Relaxed structures: amorphous SiO2/HfO2 with an oxide layer of 50% Ac and 50% Pm

Each slab has the added oxide between SiO2 below and HfO2 above. Learned potentials melted, quenched and relaxed it. DFT then relaxed only its middle, for up to 12 steps.

A slab (Ac4Hf24O108Pm4Si24), relaxed in r2SCAN:
164
Lattice="10.5 0 0 0 10.5 0 0 0 30" pbc="T T F"
O 8.038 7.598 5.441
O 1.297 8.131 5.526
O 9.515 9.741 5.463
O 1.614 5.299 5.644
O 1.598 0.231 5.691
O 8.597 4.931 5.826
O 2.584 2.646 5.94
O 6.602 9.758 5.92
Si 0.568 9.525 6.024
Si 8.099 9.102 6.071
O 4.185 0.449 6.401
O 0.085 3.268 6.438
Si 1.607 3.85 6.448
Si 8.619 6.443 6.405
Si 1.216 6.733 6.367
Si 2.69 1.112 6.523
O 10.165 6.702 6.806
Si 9.147 3.828 6.902
O 7.977 2.748 7.068
Si 5.559 10.349 7.059
O 2.138 6.81 7.702
O 8.351 9.051 7.682
O 0.426 9.484 7.65
O 6.371 1.012 7.806
O 7.773 6.522 7.777
O 2.039 4.202 7.967
O 2.243 1.185 8.093
O 9.152 0.88 8.268
Si 7.746 1.691 8.263
O 5.19 9.317 8.291
O 9.245 4.48 8.41
Si 9.56 9.828 8.438
Si 2.451 5.575 8.715
O 6.657 4.666 9.037
Si 8.066 5.465 8.958
O 4.051 5.562 8.96
Si 2.271 0.853 9.639
O 7.535 2.296 9.712
Si 5.277 4.942 9.841
O 9.621 9.139 9.889
Si 4.804 9.865 9.872
O 3.145 9.986 9.962
O 1.673 5.679 10.14
O 0.773 0.77 10.237
O 5.221 0.91 10.229
O 8.61 6.212 10.243
O 2.925 2.091 10.415
O 4.889 3.576 10.572
Si 4.447 2.11 11.033
O 5.669 5.969 11.032
O 7.824 0.04 11.099
Si 7.801 1.694 11.178
O 5.384 9.05 11.181
Si 8.995 9.449 11.336
O 9.332 2.197 11.494
Si 1.464 6.353 11.623
O 1.636 7.919 11.628
Si 0.085 1.242 11.652
Si 8.91 6.456 11.785
O 8.673 8.053 12.083
O 6.786 2.274 12.21
O 10.41 6.014 12.182
O 10.095 10.256 12.235
O 4.151 1.936 12.614
O 7.816 5.615 12.638
Si 6.195 5.826 12.557
O 1.184 1.735 12.665
O 2.441 5.623 12.713
Si 5.673 8.956 12.837
Ac 2.063 9.748 12.984
O 5.931 7.342 13.136
Pm 2.41 3.431 13.383
O 5.309 4.875 13.49
O 4.249 9.115 13.603
O 6.76 9.738 13.726
Ac 5.934 2.449 14.352
Pm 3.887 6.793 14.371
O 9.38 1.218 14.728
O 0.583 4.137 14.668
O 2.023 7.997 14.815
O 1.389 0.185 15.199
O 3.519 2.893 15.281
O 7.872 3.779 15.263
Hf 9.716 3.084 15.53
Ac 0.195 6.653 15.536
Si 10.363 0.327 15.706
O 8.133 6.775 15.921
Pm 7.298 8.988 15.909
O 5.109 7.888 16.123
O 9.689 9.404 16.146
O 5.58 0.859 16.312
O 3.081 5.759 16.348
O 5.476 4.749 16.543
Ac 3.458 9.842 16.559
Hf 7.48 5.069 16.786
O 10.424 1.585 16.868
Hf 3.601 3.881 16.953
O 9.655 4.575 17.006
Hf 4.591 6.573 17.667
O 0.561 6.84 18.029
O 7.209 3.241 18.116
O 1.781 3.454 18.142
O 1.546 10.199 18.1
O 7.349 10.3 18.059
Hf 5.939 1.386 18.179
O 6.605 6.539 18.239
O 3.556 8.057 18.385
O 4.299 2.648 18.471
O 4.625 0.076 18.848
Hf 0.675 1.476 18.798
Hf 0.294 4.925 18.759
O 3.853 5.111 18.895
Hf 0.462 8.701 18.936
O 9.896 2.978 19.382
O 9.934 0.088 19.53
O 9.014 5.361 19.546
O 9.014 8.232 19.52
Hf 8.018 3.439 19.918
Hf 3.001 3.558 19.943
Hf 8.036 10.069 19.874
Hf 7.615 6.776 19.951
O 7.081 1.516 20.256
O 1.914 1.792 20.334
Pm 3.935 9.136 20.284
O 1.497 4.863 20.399
O 6.756 4.98 20.527
O 1.575 8.58 20.468
O 6.587 8.581 20.456
O 2.849 3.307 22.094
O 8.101 3.306 22.098
O 2.851 6.807 22.091
O 8.103 6.806 22.097
O 2.851 10.307 22.092
O 8.101 10.307 22.096
O 0.321 3.308 22.289
O 5.571 3.305 22.288
O 0.322 6.807 22.288
O 5.575 6.806 22.288
O 0.323 10.307 22.285
O 5.573 10.307 22.289
Hf 1.437 1.558 22.576
Hf 6.689 1.557 22.581
Hf 1.436 5.058 22.575
Hf 6.688 5.055 22.579
Hf 1.438 8.557 22.573
Hf 6.689 8.556 22.578
Hf 4.1 3.304 23.679
Hf 9.351 3.306 23.682
Hf 4.101 6.805 23.675
Hf 9.352 6.806 23.681
Hf 4.101 10.305 23.678
Hf 9.354 10.305 23.679
O 2.805 5.061 24.049
O 2.807 8.56 24.048
O -0.001 1.555 24.102
O 2.806 1.558 24.05
O 5.248 1.556 24.105
O 8.057 1.558 24.056
O 5.246 5.054 24.101
O 8.056 5.058 24.055
O 10.498 5.057 24.103
O 0 8.557 24.101
O 5.248 8.555 24.101
O 8.057 8.559 24.054

A slab (Ac4Hf24O108Pm4Si24), relaxed in r2SCAN:
164
Lattice="10.5 0 0 0 10.5 0 0 0 30" pbc="T T F"
O 6.117 7.909 5.443
O 3.55 8.438 5.381
O 8.722 7.001 5.614
O 0.806 8.001 5.575
O 2.307 5.9 5.822
O 5.354 0.035 6.04
Si 2.321 7.546 6.003
O 6.654 5.325 6.083
Si 4.986 8.916 6.068
Si 7.18 6.887 6.173
O 6.625 2.439 6.445
Si 10.06 7.42 6.48
O 7.717 10.283 6.909
Si 6.469 0.862 6.965
O 0.992 3.598 7.016
Si 6.401 3.985 7.026
Si 1.484 5.181 7.071
O 0.138 6.085 7.24
O 9.618 8.591 7.531
O 4.889 4.062 7.595
O 2.421 7.739 7.618
O 7.299 7.582 7.659
O 4.834 8.659 7.674
Si 8.091 9.01 7.896
O 7.447 4.266 8.225
O 2.571 5.163 8.297
Si 1.266 2.675 8.351
O 0.709 1.144 8.463
O 2.889 2.609 8.542
Si 3.432 8.661 8.468
O 2.777 10.134 8.461
O 6.251 1.048 8.59
Si 3.678 4.028 8.662
Si 1.517 0.064 9.379
O 7.692 9.463 9.387
O 0.653 3.535 9.59
Si 7.835 4.738 9.713
O 9.306 5.55 9.829
O 0.507 9.389 9.765
Si 6.742 0.19 9.872
O 3.601 8.059 9.932
O 4.002 4.254 10.259
O 8.559 3.418 10.447
Si 9.999 4.196 10.49
O 6.784 5.613 10.494
O 5.436 10.104 10.643
O 2.082 0.721 10.756
O 7.526 1.074 10.942
Pm 2.753 6.348 10.898
O 0.726 7.027 10.923
Si 0.233 8.534 11.152
O 5.981 3.134 11.636
O 9.214 8.687 11.599
Si 4.699 4.08 11.809
Pm 7.722 7.146 11.906
O 0.141 4.309 11.964
Si 6.983 1.95 12.206
Si 5.181 10.075 12.236
Si 2.084 0.091 12.268
O 4.649 5.635 12.308
O 1.276 9.188 12.253
O 3.651 10.23 12.689
O 5.774 8.646 12.778
O 5.915 0.859 12.944
O 3.776 3.494 13.038
O 8.104 2.425 13.176
O 1.859 5.83 13.201
O 1.585 1.134 13.337
Si 0.297 5.34 13.252
O 9.53 6.368 13.266
Pm 10.19 2.229 14.114
Hf 3.574 5.308 14.229
O 7.053 7.026 14.16
Si 5.71 7.945 14.326
O 0.023 4.44 14.566
O 4.37 7.08 14.581
Ac 3.984 1.679 14.98
Hf 8.821 6.308 15.317
O 5.646 9.106 15.419
O 4.679 4.258 15.706
O 1.386 2.166 15.824
O 8.923 1.887 15.88
O 2.545 5.315 16.023
O 6.079 1.657 16.177
O 0.042 6.659 16.228
O 8.199 4.752 16.281
O 10.254 9.782 16.335
O 3.03 10.44 16.289
Ac 7.671 10.171 16.5
O 8.173 7.652 16.566
Hf 7.441 2.954 16.801
Hf 1.251 0.511 16.943
Si 3.813 4.841 17.015
Ac 0.624 4.216 17.243
Pm 3.974 8.626 17.291
Hf 10.172 8.077 17.64
O 4.346 6.185 17.797
O 3.221 3.769 18.06
O 1.498 9.08 18.111
O 6.288 3.949 18.205
O 5.987 8.955 18.314
O 8.364 2.19 18.391
O 8.706 9.261 18.401
O 1.539 1.722 18.513
O 9.424 6.332 18.742
Ac 6.941 6.479 18.699
O 1.627 5.94 18.862
O 3.695 9.57 19.39
O 4.908 2.137 19.709
Si 5.877 3.445 19.709
Hf 2.911 2.401 19.892
O 10.185 4.051 19.962
Hf 3.484 5.901 20.092
O 10.434 8.236 20.061
Hf 1.805 9.359 20.091
Hf 9.061 2.453 20.213
Hf 0.227 6.045 20.209
O 4.842 7.359 20.234
O 5.026 4.691 20.262
Hf 5.531 9.223 20.252
Hf 8.806 9.558 20.317
O 9.968 0.656 20.358
O 7.277 3.558 20.587
O 7.134 0.243 20.667
O 2.307 4.147 20.717
O 7.337 7.968 20.656
O 2.208 0.697 20.795
O 2.142 7.437 20.791
O 3.461 2.345 22.365
O 8.71 2.342 22.363
O 3.461 5.833 22.363
O 8.71 5.839 22.363
O 3.464 9.334 22.359
O 8.716 9.336 22.363
O 0.931 2.337 22.554
O 6.181 2.339 22.557
O 0.932 5.836 22.554
O 6.182 5.837 22.559
O 0.936 9.337 22.561
O 6.187 9.335 22.551
Hf 2.047 0.589 22.844
Hf 7.299 0.589 22.839
Hf 2.051 4.088 22.846
Hf 7.3 4.088 22.845
Hf 2.051 7.586 22.841
Hf 7.302 7.586 22.845
Hf 4.713 2.337 23.95
Hf 9.962 2.337 23.948
Hf 9.964 5.836 23.948
Hf 4.716 9.334 23.943
Hf 4.713 5.835 23.951
Hf 9.963 9.336 23.95
O 3.416 0.589 24.314
O 8.664 0.591 24.316
O 3.417 4.094 24.324
O 8.668 4.094 24.321
O 3.42 7.587 24.313
O 8.67 7.589 24.32
O 0.607 0.589 24.373
O 5.857 0.584 24.364
O 0.611 4.085 24.371
O 5.861 4.084 24.375
O 0.613 7.584 24.371
O 5.862 7.588 24.372

A slab (Ac4Hf24O108Pm4Si24), relaxed in r2SCAN:
164
Lattice="10.5 0 0 0 10.5 0 0 0 30" pbc="T T F"
O 10.174 3.996 5.427
O 0.719 6.55 5.495
O 10.313 9.225 5.588
O 7.575 3.194 5.729
O 9.475 1.37 5.818
O 2.319 4.42 5.806
O 6.128 1.006 5.905
Si 9.132 2.937 6.136
O 4.923 3.544 6.08
Si 0.816 5 6.059
Si 0.765 8.012 6.199
O 4.152 6.164 6.348
O 2.261 8.677 6.259
Si 6.217 2.586 6.406
Si 10.264 0.127 6.472
O 5.412 8.695 6.482
Si 3.755 4.588 6.578
O 3.888 0.28 6.658
O 1.303 0.606 6.688
Si 5.433 10.312 6.799
Si 2.505 10.096 7.061
Si 4.936 7.294 7.224
O 9.269 3.171 7.74
O 0.504 5.069 7.657
O 6.242 6.45 7.671
O 0.287 7.834 7.743
O 9.679 10.195 7.935
O 6.409 2.52 8.031
O 3.454 4.271 8.142
O 8.171 8.088 8.092
O 6.099 10.469 8.282
Si 9.75 4.507 8.525
O 4.032 7.667 8.528
Si 9.619 8.668 8.493
O 8.523 5.543 8.651
Si 7.463 6.754 8.664
O 2.544 9.824 8.653
Si 6.594 1.3 9.092
Si 3.365 8.741 9.536
O 8.097 1.357 9.68
Si 3.194 4.134 9.718
O 2.118 2.908 9.957
O 10.219 4.074 10.032
O 6.91 7.045 10.145
O 9.935 8.705 10.068
O 2.365 5.434 10.25
O 5.665 1.333 10.445
O 4.527 9.461 10.36
O 4.53 3.96 10.53
O 2.404 8.006 10.599
O -0.001 1.529 10.745
Si 0.739 3.01 10.766
Si 8.902 1.408 11.073
Si 4.797 0.237 11.332
Si 2.514 6.568 11.377
Si 7.435 6.705 11.636
Si 9.49 8.964 11.577
O 8.042 5.209 11.661
O 8.756 10.4 11.766
O 3.388 0.825 11.862
O 8.569 7.771 12.058
O 8.412 2.381 12.259
O 1.097 6.51 12.253
O 0.836 3.302 12.369
O 3.745 6.462 12.371
Ac 5.667 4.204 12.485
O 5.694 10.102 12.519
O 6.301 6.686 12.732
O 0.201 9.013 12.672
Pm 9.605 4.732 13.113
Ac 1.719 0.809 13.374
Si 0.8 7.609 13.438
Pm 4.899 8.156 13.693
O 5.406 2.01 13.837
Ac 7.389 0.656 13.999
O 10.134 6.814 14.226
O 2.054 8.278 14.167
O 7.14 8.937 14.488
O 7.793 4.494 14.61
O 3.691 10.362 14.599
O 5.136 4.97 14.813
Si 4.426 1.298 14.921
O 3.137 2.292 15.08
Si 6.568 4.888 15.598
O 4.327 7.559 15.924
Ac 8.649 7.935 15.925
O 0.774 0.225 16.196
O 5.431 0.94 16.16
Pm 3.452 4.139 16.308
Pm 2.498 9.051 16.349
O 6.865 6.27 16.438
O 8.434 0.452 16.776
O 6.206 3.812 16.778
O 1.305 4.259 16.826
O 0.78 7.646 16.812
O 6.718 8.834 17.205
Hf 5.409 7.429 17.519
Hf 6.66 0.282 17.59
Hf 10.382 0.491 17.887
O 9.461 2.435 18.223
O 3.945 2.731 18.157
O 4.092 8.902 18.161
O 4.54 5.571 18.289
O 9.402 9.094 18.352
Hf 0.418 3.877 18.474
O 9.878 5.753 18.497
Hf 5.684 3.681 18.671
Hf 0.383 7.667 18.679
O 6.727 1.976 18.841
O 1.441 9.562 18.793
O 1.294 1.858 18.86
O 7.254 7.232 19.403
O 6.64 10.089 19.516
O 1.971 4.266 19.728
O 2.035 7.184 19.667
Hf 2.953 2.313 19.832
O 7.213 4.232 19.847
Hf 8.399 2.335 19.931
Hf 3.158 9.112 19.862
Hf 3.382 5.741 19.999
Hf 8.469 5.783 19.968
Hf 8.144 9.059 19.978
O 3.793 0.501 20.317
O 9.299 0.503 20.3
O 4.441 3.912 20.448
O 9.673 3.919 20.44
O 4.394 7.483 20.487
O 9.649 7.483 20.497
O 3.142 2.228 22.078
O 8.393 2.23 22.083
O 3.134 5.714 22.081
O 8.384 5.714 22.083
O 3.141 9.218 22.08
O 8.393 9.218 22.081
O 0.416 2.22 22.273
O 5.667 2.223 22.276
O 0.41 5.716 22.277
O 5.66 5.722 22.282
O 0.417 9.214 22.269
O 5.663 9.219 22.276
Hf 4.552 0.472 22.564
Hf 9.803 0.467 22.563
Hf 4.546 3.971 22.568
Hf 9.793 3.967 22.569
Hf 4.546 7.469 22.568
Hf 9.798 7.465 22.565
Hf 1.884 2.219 23.661
Hf 7.135 2.222 23.665
Hf 1.879 5.714 23.665
Hf 7.13 5.72 23.669
Hf 1.883 9.215 23.661
Hf 7.133 9.219 23.663
O 3.175 0.471 24.029
O 8.426 0.472 24.03
O 3.17 3.968 24.039
O 8.42 3.97 24.044
O 3.171 7.467 24.036
O 8.423 7.467 24.034
O 0.736 0.465 24.088
O 5.986 0.471 24.091
O 0.729 3.966 24.095
O 5.979 3.97 24.097
O 0.732 7.468 24.093
O 5.982 7.474 24.098

A slab (Ac4Hf24O108Pm4Si24), relaxed in r2SCAN:
164
Lattice="10.5 0 0 0 10.5 0 0 0 30" pbc="T T F"
O 3.506 0.895 5.31
O 6.03 0.002 5.437
O 8.492 1.073 5.538
O 0.724 1.404 5.46
O 3.828 8.836 5.749
Si 4.524 10.298 5.973
Si 2.151 1.126 6.193
Si 9.848 1.529 6.318
O 1.508 7.546 6.311
Si 7.138 0.727 6.383
O 4.62 3.964 6.422
O 7.426 4.479 6.367
O 1.972 4.996 6.519
O 9.909 5.659 6.601
O 9.697 3.078 6.724
Si 2.565 8.672 6.793
O 1.912 10.171 6.915
O 6.497 2.115 6.954
Si 6.124 3.7 7.025
Si 0.924 6.165 6.985
O 2.488 2.455 7.089
Si 3.104 3.962 7.09
Si 8.919 4.444 7.072
O 4.598 0.019 7.611
O 9.974 0.565 7.631
O 7.571 10.186 7.567
O 3.237 8.404 8.268
Si 8.942 10.105 8.449
O 6.092 4.233 8.569
O 3.309 4.565 8.555
O 0.801 6.593 8.554
O 8.658 4.427 8.691
O 9.435 8.549 8.683
Si 4.135 9.627 8.896
Si 4.71 4.664 9.442
Si 0.052 7.684 9.493
O 5.383 8.862 9.612
O 4.84 6.218 9.891
O 3.174 10.403 9.944
O 8.985 0.185 9.975
Si 8.613 3.53 10.002
O 10.02 2.683 10.146
O 1.137 8.657 10.185
O 7.436 2.518 10.303
Si 5.549 7.519 10.532
O 9.763 6.875 10.636
O 7.123 7.134 10.671
O 4.527 3.724 10.754
Si 9.882 1.212 10.873
Si 1.943 9.87 10.887
O 0.878 0.572 11.153
O 8.387 4.702 11.183
Si 8.398 6.345 11.273
O 4.93 7.935 11.973
O 9.268 1.52 12.345
Si 3.853 3.553 12.255
O 2.627 9.344 12.268
O 2.388 3.004 12.433
Pm 7.227 2.624 12.523
O 8.413 6.629 12.87
O 4.891 2.431 12.968
O 4.178 4.944 13.001
Si 3.757 8.416 13.014
O 3.058 7.128 13.678
Ac 0.591 2.437 13.888
O 10.354 4.901 13.929
O 7.788 4.241 13.972
Si 8.843 5.464 13.967
O 4.484 9.211 14.225
Si 3.897 5.84 14.345
O 6.611 1.537 14.589
Si 5.125 2.189 14.617
O 5.357 6.375 14.879
Pm 6.848 8.085 15.111
O 10.261 0.619 15.251
O 3.972 1.297 15.309
O 8.658 6.309 15.345
O 5.007 3.606 15.353
O 2.841 5.21 15.4
Pm 0.627 5.824 16.003
Hf 3.983 9.879 16.113
O 0.878 3.335 16.353
Ac 6.874 4.78 16.444
O 8.881 9.035 16.533
O 5.946 9.72 16.51
O 1.23 7.997 16.565
Hf 0.356 9.971 16.712
O 2.243 0.035 16.811
Ac 7.725 0.935 16.846
O 8.84 3.224 16.8
O 4.049 8.003 16.994
Ac 3.25 3.127 17.196
O 6.883 7.318 17.206
Si 10.259 2.885 17.462
O 5.934 2.523 17.622
O 10.33 1.287 17.914
O 9.835 6.248 18.035
O 2.022 5.606 18.055
Hf 2.461 7.486 18.108
Hf 8.66 7.925 18.232
Hf 5.603 8.491 18.469
O 4.267 10.081 18.587
O 10.419 9.19 18.688
O 7.35 9.771 18.753
O 0.17 3.597 18.887
O 7.315 4.783 18.914
O 4.372 4.214 18.988
Hf 6.203 3.171 19.43
O 4.19 7.197 19.414
O 2.55 1.791 19.604
O 7.911 1.947 19.604
O 7.024 7.506 19.642
Hf 0.305 5.505 19.796
O 1.549 7.255 19.984
Hf 3.821 0.441 20.329
Pm 0.441 1.671 20.263
O 9.422 7.182 20.344
Hf 3.825 5.498 20.369
Hf 7.255 0.31 20.482
O 5.448 1.662 20.507
Hf 7.603 5.88 20.527
Hf 0.277 8.691 20.556
O 2.021 4.721 20.876
O 1.946 9.941 20.918
O 9.246 4.699 20.951
O 5.722 4.846 21
O 5.557 9.704 20.96
O 9.193 10.062 20.982
O 0.36 0.721 22.604
O 3.855 0.719 22.608
O 7.359 0.72 22.61
O 0.361 5.97 22.6
O 3.846 5.97 22.6
O 7.351 5.969 22.596
O 0.36 3.443 22.802
O 3.858 3.443 22.801
O 7.362 3.444 22.798
O 0.354 8.695 22.795
O 3.854 8.694 22.801
O 7.355 8.693 22.792
Hf 2.109 4.561 23.088
Hf 5.608 4.559 23.082
Hf 9.112 4.558 23.085
Hf 2.104 9.811 23.089
Hf 5.606 9.811 23.092
Hf 9.106 9.811 23.088
Hf 0.36 1.972 24.192
Hf 3.859 1.974 24.191
Hf 7.361 1.976 24.191
Hf 0.354 7.225 24.185
Hf 3.852 7.221 24.186
Hf 7.353 7.224 24.181
O 2.107 0.68 24.563
O 5.609 0.681 24.565
O 9.113 0.681 24.561
O 2.111 3.123 24.619
O 5.612 3.123 24.611
O 9.11 3.124 24.618
O 2.105 5.931 24.562
O 5.601 5.93 24.551
O 9.105 5.933 24.552
O 2.101 8.374 24.615
O 5.606 8.371 24.613
O 9.102 8.373 24.612

A slab (Ac4Hf24O108Pm4Si24), relaxed in r2SCAN:
164
Lattice="10.5 0 0 0 10.5 0 0 0 30" pbc="T T F"
O 4.682 3.587 5.436
O 3.889 1.062 5.52
O 7.399 4.626 5.548
O 5.248 6.187 5.513
O 4.439 8.883 5.61
O 2.062 2.992 5.872
Si 5.783 4.693 5.931
O 0.279 1.008 5.952
O 9.86 3.636 6.124
Si 3.622 2.554 6.159
O 8.658 9.953 6.209
O 9.553 6.292 6.282
Si 5.192 7.603 6.308
Si 4.602 10.347 6.317
Si 0.587 2.57 6.444
Si 8.778 4.847 6.448
O 6.201 0.14 6.485
O 6.732 8.081 6.585
O 0.325 8.695 6.719
Si 10.162 10.208 6.75
Si 7.301 9.563 6.987
Si 10.303 7.266 7.373
O 5.727 4.439 7.524
O 4.367 7.405 7.678
O 3.867 2.398 7.778
O 4.069 10.345 7.862
O 8.222 4.952 7.995
O 1.017 6.368 7.989
O 0.714 2.523 8.06
O 10.142 0.188 8.304
O 9.318 7.638 8.617
O 7.586 9.566 8.59
Si 6.739 4.906 8.681
Si 4.22 1.172 8.804
O 8.908 2.358 8.916
O 5.839 1.074 9.093
Si 10.347 1.604 9.071
Si 4.479 6.776 9.152
O 5.964 6.136 9.351
O 3.167 5.88 9.487
Si 1.554 6.088 9.488
Si 6.88 0.061 9.771
O 6.808 3.733 9.821
O 3.47 1.356 10.179
Si 8.035 2.761 10.195
O 0.956 4.766 10.221
Si 9.749 7.423 10.185
O 4.492 7.967 10.229
O 0.903 7.352 10.303
O 0.265 1.351 10.603
O 9.193 5.899 10.583
O 7.65 1.233 10.747
O 6.296 9.679 11.015
O 9.01 3.527 11.235
Si 10.248 4.666 11.357
O 9.128 8.292 11.365
Si 5.481 8.309 11.451
O 6.52 7.199 11.911
Si 0.183 1.811 12.165
Ac 3.505 2.621 12.199
O 0.709 3.373 12.232
Hf 8.332 6.717 12.554
O 10.17 5.58 12.74
O 4.519 8.545 12.709
O 5.707 3.244 12.928
O 1.467 1.084 12.961
O 9.402 1.581 13.073
O 4.433 0.543 13.39
Ac 7.013 0.955 13.461
O 7.547 5.129 13.639
Si 4.101 9.532 13.906
O 2.424 9.351 13.999
Si 6.392 4.061 14.181
Si 1.583 0.216 14.346
O 8.732 7.583 14.26
O 3.172 3.297 14.613
Ac 9.793 3.84 14.576
O 7.296 2.851 14.838
Pm 0.517 7.661 14.791
O 0.173 10.209 14.876
O 5.464 4.949 15.195
O 4.746 9.056 15.291
O 1.004 5.495 15.351
O 2.386 0.966 15.537
O 7.725 0.223 15.824
Si 3.453 2.216 15.761
O 4.929 1.565 15.995
Ac 7.049 6.721 16.065
Pm 3.058 5.327 16.307
O 8.522 4.788 16.389
O 2.09 7.588 16.526
Hf 9.518 0.088 16.603
O 9.896 2.135 16.695
O 10.074 8.494 16.804
Hf 6.437 1.165 17.195
O 3.129 3.01 17.166
Pm 3.729 8.913 17.438
O 5.002 6.977 17.696
Hf 9.073 3.643 17.858
O 7.252 2.795 17.976
Hf 0.668 7.261 18.082
O 5.837 9.971 18.084
O 10.037 5.541 18.343
O 8.725 0.163 18.405
O 2.149 5.694 18.424
O 7.613 6.848 18.42
O 2.539 0.337 18.495
O 5.199 1.729 18.989
Hf 3.17 2.21 19.035
O 1.871 8.332 19.194
O 1.316 2.977 19.47
Hf 6.006 7.366 19.456
O 9.698 8.067 19.628
O 8.478 4.08 19.756
O 4.385 8.698 19.889
Hf 8.906 6.059 19.952
O 3.766 3.928 20.066
Hf 1.84 4.701 20.098
Hf 5.514 10.394 20.109
Pm 6.389 3.317 20.238
Hf 8.901 9.8 20.161
Hf 2.029 9.945 20.233
O 7.035 8.914 20.265
O 0.239 0.23 20.635
O 6.915 6.029 20.725
O 3.623 0.771 20.766
O 7.176 1.001 20.754
O 0.302 5.905 20.802
O 1.955 4.715 22.381
O 5.454 4.715 22.38
O 8.949 4.717 22.383
O 1.965 9.966 22.377
O 5.466 9.965 22.382
O 8.96 9.967 22.378
O 1.957 1.995 22.571
O 5.459 1.993 22.578
O 8.958 1.997 22.575
O 1.959 7.244 22.575
O 5.461 7.245 22.577
O 8.96 7.245 22.576
Hf 0.208 0.882 22.857
Hf 3.708 0.881 22.861
Hf 7.209 0.88 22.864
Hf 0.208 6.131 22.864
Hf 3.709 6.131 22.862
Hf 7.208 6.13 22.865
Hf 1.955 3.466 23.964
Hf 5.455 3.468 23.966
Hf 8.955 3.467 23.968
Hf 1.962 8.719 23.963
Hf 5.463 8.718 23.967
Hf 8.962 8.718 23.965
O 0.201 4.763 24.337
O 3.704 4.766 24.338
O 7.198 4.763 24.341
O 0.211 10.014 24.33
O 3.713 10.017 24.338
O 7.214 10.014 24.34
O 0.207 2.32 24.388
O 3.703 2.323 24.387
O 7.207 2.32 24.392
O 0.212 7.572 24.391
O 3.71 7.574 24.387
O 7.213 7.571 24.392

A slab (Ac4Hf24O108Pm4Si24), relaxed in r2SCAN:
164
Lattice="10.5 0 0 0 10.5 0 0 0 29" pbc="T T F"
O 6.337 0.711 5.128
O 6.951 3.549 5.059
O 4.456 2.57 5.429
O 8.089 6.135 5.384
O 9.718 8.455 5.441
Si 6.037 2.273 5.57
O 7.079 8.586 5.611
O 1.895 8.942 5.593
O 0.237 0.528 5.735
Si 7.242 4.876 6.031
Si 8.378 7.651 5.976
Si 0.393 9.435 6.034
Si 6.135 9.835 6.05
O 2.039 2.406 6.066
O 3.613 6.975 6.12
O 4.548 9.423 6.1
O 5.799 5.492 6.424
Si 3.227 8.515 6.448
Si 0.662 1.818 6.641
O 9.952 2.892 6.557
Si 3.451 2.865 6.685
O 3.433 4.455 6.967
Si 4.321 5.8 6.99
O 6.229 2.314 7.168
O 8.01 4.345 7.375
O 6.647 10.227 7.547
O 8.595 7.397 7.564
O 0.296 9.447 7.647
Si 8.977 3.139 7.839
O 2.76 8.645 8.022
O 3.767 2.085 8.102
Si 6.831 1.205 8.168
O 0.946 1.65 8.252
O 8.358 1.677 8.27
O 4.397 6.359 8.487
Si 1.286 8.733 8.709
O 0.512 7.299 8.886
Si 9.377 7.316 8.957
O 9.579 3.518 9.288
O 5.835 1.155 9.486
Si 4.375 1.914 9.549
Si 1.368 1.052 9.74
O 8.911 5.962 9.663
O 1.294 9.929 9.825
O 8.992 8.561 9.936
Si 3.938 6.901 9.98
O 4.834 3.363 10.073
O 2.579 7.69 10.152
O 3.022 1.267 10.261
Si 9.696 4.725 10.354
O 0.66 4.979 10.815
O 3.618 5.52 10.867
O 5.039 7.73 10.95
O 0.54 1.504 11.048
Si 4.412 4.201 11.369
Si 9.076 8.593 11.551
O 8.748 4.46 11.735
O 5.731 4.844 12.083
Ac 1.573 6.689 12.15
O 8.326 7.219 12.132
O 8.348 9.893 12.152
Pm 8.968 1.534 12.35
O 0.013 8.638 12.306
O 3.677 3.183 12.361
Si 4.814 8.34 12.47
Ac 2.223 0.389 12.836
Si 8.678 5.753 12.797
O 5.5 9.8 12.789
O 3.272 8.556 12.869
Si 5.897 5.547 13.519
O 5.497 7.183 13.525
O 10.038 5.911 13.588
O 7.184 1.192 13.748
O 2.324 5.096 13.841
O 10.39 0.718 13.867
O 7.479 5.472 13.87
Si 5.846 0.358 14.047
Hf 3.414 3.607 14.351
O 4.545 1.276 14.474
O 1.948 2.142 14.523
Pm 9.221 9.159 14.492
O 5.109 4.821 14.702
O 0.597 8.159 15.265
O 5.973 9.867 15.386
Hf 0.435 1.618 15.738
Ac 0.727 5.524 15.651
O 9.917 3.253 15.822
O 2.331 10.104 15.77
Pm 5.888 7.649 16.046
O 8.179 7.808 16.094
Si 1.868 8.595 16.148
O 9.326 0.29 16.164
O 2.729 3.981 16.201
O 2.874 7.29 16.155
Pm 4.27 0.417 16.8
Ac 8.154 3.68 17.517
O 6.632 1.506 17.625
Hf 8.131 0.094 17.732
O 1.351 2.103 17.672
O 9.521 5.737 17.692
O 6.756 5.983 17.741
O 4.417 8.616 17.665
O 1.553 8.584 17.792
O 6.867 8.931 17.935
O 1.638 5.536 18.044
Hf 2.807 3.7 18.088
O 4.283 2.427 18.211
Hf 8.366 7.356 18.185
Hf 3.081 7.081 18.326
O 4.147 5.256 18.386
O 9.393 9.193 18.455
O 9.199 1.494 18.619
O 4.494 0.162 19.307
Hf 5.738 1.757 19.468
Hf 0.383 2.041 19.479
O 9.695 3.791 19.491
Hf 0.232 5.47 19.484
Hf 5.768 5.652 19.496
Hf 0.51 8.862 19.529
Hf 5.565 8.996 19.486
O 6.583 3.728 19.768
O 9.74 7.177 19.782
O 4.488 7.278 19.82
O 1.263 0.211 19.949
O 1.766 3.656 19.939
O 7.008 0.17 19.961
O 7.063 7.237 19.96
O 1.805 7.259 19.977
O 0.526 1.965 21.618
O 5.774 1.965 21.624
O 0.526 5.466 21.619
O 5.775 5.465 21.625
O 0.526 8.964 21.62
O 5.776 8.964 21.624
O 3.053 1.96 21.82
O 8.301 1.96 21.82
O 3.053 5.46 21.818
O 8.302 5.461 21.819
O 3.054 8.96 21.816
O 8.304 8.959 21.82
Hf 1.941 0.21 22.103
Hf 7.19 0.209 22.109
Hf 1.941 3.71 22.103
Hf 7.189 3.71 22.108
Hf 1.94 7.21 22.102
Hf 7.19 7.21 22.108
Hf 4.526 1.959 23.209
Hf 9.778 1.959 23.203
Hf 4.525 5.459 23.208
Hf 9.777 5.46 23.205
Hf 4.526 8.958 23.207
Hf 9.778 8.958 23.206
O 0.573 0.214 23.576
O 3.381 0.21 23.631
O 5.821 0.212 23.581
O 8.633 0.209 23.632
O 0.573 3.711 23.575
O 3.38 3.711 23.63
O 5.822 3.712 23.582
O 8.633 3.71 23.63
O 0.574 7.213 23.577
O 3.38 7.21 23.63
O 5.821 7.213 23.582
O 8.632 7.209 23.633
